Relaxed point defects in YSc2N3 (P-3m1)

Each is one defect in a periodic cell, named by the atoms that it adds and removes. Nearby atoms may have rearranged, and its site needn't be the most stable one. Unless it was free, the lattice is the bulk crystal's, which may come from another functional.

One interstitial Cu atom (CuN27Sc18Y9, charge +1), loosely relaxed in r2SCAN:
55
Lattice="4.9171 -2.8389 -8.0285 0 5.6778 -8.0285 4.9171 2.8389 8.0285" pbc="T T T"
Cu 4.916 2.824 -13.935
N 4.925 2.839 -11.95
Sc 4.918 0.955 -10.746
Sc 3.291 3.774 -10.75
Sc 6.544 3.775 -10.744
N 4.915 -0.931 -9.512
N 3.276 1.889 -9.453
N 1.657 4.718 -9.501
N 4.917 4.731 -9.451
N 8.176 4.719 -9.509
N 6.559 1.888 -9.45
Y 3.286 -0.012 -8.018
Y 6.544 -0.01 -8.017
Y 1.633 2.845 -8.015
Y 4.915 2.837 -8.038
Y 8.197 2.843 -8.017
Y 3.265 5.674 -8.015
Y 6.565 5.676 -8.018
N 4.913 0.981 -6.556
N 3.305 3.766 -6.552
N 6.524 3.766 -6.552
Sc 3.288 1.89 -5.272
Sc 6.544 1.889 -5.273
Sc 4.916 4.715 -5.271
Sc 4.921 -0.683 -5.205
Sc 1.877 4.596 -5.189
Sc 7.956 4.59 -5.196
N 3.281 0.029 -3.995
N 6.551 0.035 -3.996
N 1.671 2.82 -3.993
N 4.917 2.834 -3.971
N 8.161 2.818 -3.999
N 3.312 5.654 -3.991
N 6.525 5.657 -3.995
Sc 1.662 0.954 -2.776
Sc 8.168 0.955 -2.771
Sc 4.915 6.598 -2.768
Sc 4.915 0.978 -2.665
Sc 3.311 3.762 -2.664
Sc 6.527 3.766 -2.664
N 3.287 1.894 -1.418
N 6.545 1.895 -1.419
N 4.918 4.719 -1.42
Y 4.916 2.837 0.053
N 1.659 0.963 1.443
N 8.171 0.955 1.436
N 4.907 6.589 1.44
N 4.915 0.938 1.461
N 3.271 3.784 1.457
N 6.561 3.784 1.459
Sc 3.273 1.891 2.729
Sc 6.561 1.889 2.73
Sc 4.916 4.73 2.726
N 4.915 2.836 4.016
Y 4.916 2.84 7.759

One interstitial Cu atom (CuN27Sc18Y9, charge +3, atomic moments summing to 1.5 μB), loosely relaxed in r2SCAN:
55
Lattice="4.9171 -2.8389 -8.0285 0 5.6778 -8.0285 4.9171 2.8389 8.0285" pbc="T T T"
Cu 4.901 2.839 -13.939
N 4.913 2.845 -11.996
Sc 3.268 3.791 -10.751
Sc 4.917 0.934 -10.75
Sc 6.564 3.79 -10.749
N 4.912 -0.919 -9.508
N 3.27 1.895 -9.462
N 6.544 1.894 -9.465
N 1.659 4.717 -9.506
N 4.904 4.732 -9.46
N 8.172 4.721 -9.51
Y 3.275 0.004 -8.019
Y 6.554 0.007 -8.019
Y 4.917 2.838 -8.042
Y 8.185 2.836 -8.02
Y 3.281 5.68 -8.016
Y 6.548 5.674 -8.018
N 4.911 0.976 -6.556
N 3.296 3.771 -6.557
N 6.525 3.771 -6.556
Sc 3.29 1.898 -5.282
Sc 6.543 1.898 -5.281
Sc 4.915 4.717 -5.282
Sc 4.92 -0.644 -5.191
Sc 1.901 4.579 -5.195
Sc 7.928 4.574 -5.184
N 3.273 0.032 -3.992
N 6.551 0.037 -3.992
N 1.659 2.825 -3.993
N 4.909 2.841 -3.973
N 8.165 2.819 -3.995
N 3.299 5.66 -3.991
N 6.523 5.664 -3.995
Sc 1.667 0.967 -2.772
Sc 8.151 0.966 -2.763
Sc 4.908 6.586 -2.767
Sc 4.913 0.989 -2.661
Sc 3.314 3.762 -2.662
Sc 6.511 3.764 -2.659
N 3.271 1.891 -1.414
N 6.554 1.892 -1.416
N 4.914 4.731 -1.416
Y 6.553 5.673 0.01
Y 4.911 2.838 0.052
N 1.622 0.947 1.472
N 4.915 0.943 1.464
N 8.21 0.936 1.461
N 3.27 3.788 1.462
N 6.559 3.786 1.462
N 4.909 6.638 1.46
Sc 3.282 1.901 2.743
Sc 4.906 4.718 2.745
Sc 6.536 1.898 2.753
N 4.92 2.838 4.007
Y 4.92 2.839 7.712

One interstitial Cu atom (CuN27Sc18Y9, charge +2, atomic moments summing to 0.8 μB), loosely relaxed in r2SCAN:
55
Lattice="4.9171 -2.8389 -8.0285 0 5.6778 -8.0285 4.9171 2.8389 8.0285" pbc="T T T"
Cu 4.914 2.829 -13.928
N 4.927 2.83 -11.964
Sc 4.925 0.942 -10.751
Sc 6.559 3.776 -10.75
Sc 3.281 3.781 -10.748
N 4.912 -0.928 -9.506
N 3.272 1.894 -9.463
N 6.555 1.89 -9.452
N 1.659 4.715 -9.499
N 4.91 4.73 -9.461
N 8.176 4.72 -9.509
Y 1.641 2.834 -8.017
Y 4.911 2.839 -8.043
Y 8.192 2.838 -8.019
Y 3.277 5.676 -8.017
Y 6.558 5.68 -8.019
N 4.913 0.975 -6.562
N 3.303 3.768 -6.555
N 6.524 3.768 -6.56
Sc 3.291 1.893 -5.28
Sc 6.547 1.892 -5.279
Sc 4.917 4.715 -5.276
Sc 4.917 -0.658 -5.195
Sc 1.892 4.585 -5.193
Sc 7.936 4.583 -5.192
N 3.273 0.025 -3.995
N 6.554 0.034 -3.997
N 1.671 2.819 -3.989
N 4.914 2.836 -3.977
N 8.161 2.819 -3.996
N 3.31 5.655 -3.989
N 6.528 5.663 -3.994
Sc 1.663 0.958 -2.769
Sc 8.166 0.958 -2.765
Sc 4.914 6.591 -2.766
Sc 4.915 0.985 -2.668
Sc 3.317 3.76 -2.663
Sc 6.515 3.762 -2.663
N 3.281 1.887 -1.417
N 6.551 1.891 -1.427
N 4.919 4.727 -1.414
Y 1.64 2.836 0.007
Y 4.919 2.833 0.047
Y 8.188 2.833 0.009
N 8.197 0.942 1.438
N 4.915 0.939 1.462
N 1.641 0.953 1.459
N 3.278 3.783 1.46
N 6.556 3.784 1.464
N 4.912 6.609 1.459
Sc 3.28 1.895 2.738
Sc 6.548 1.892 2.736
Sc 4.911 4.724 2.743
N 4.923 2.831 4.016
Y 4.918 2.836 7.743
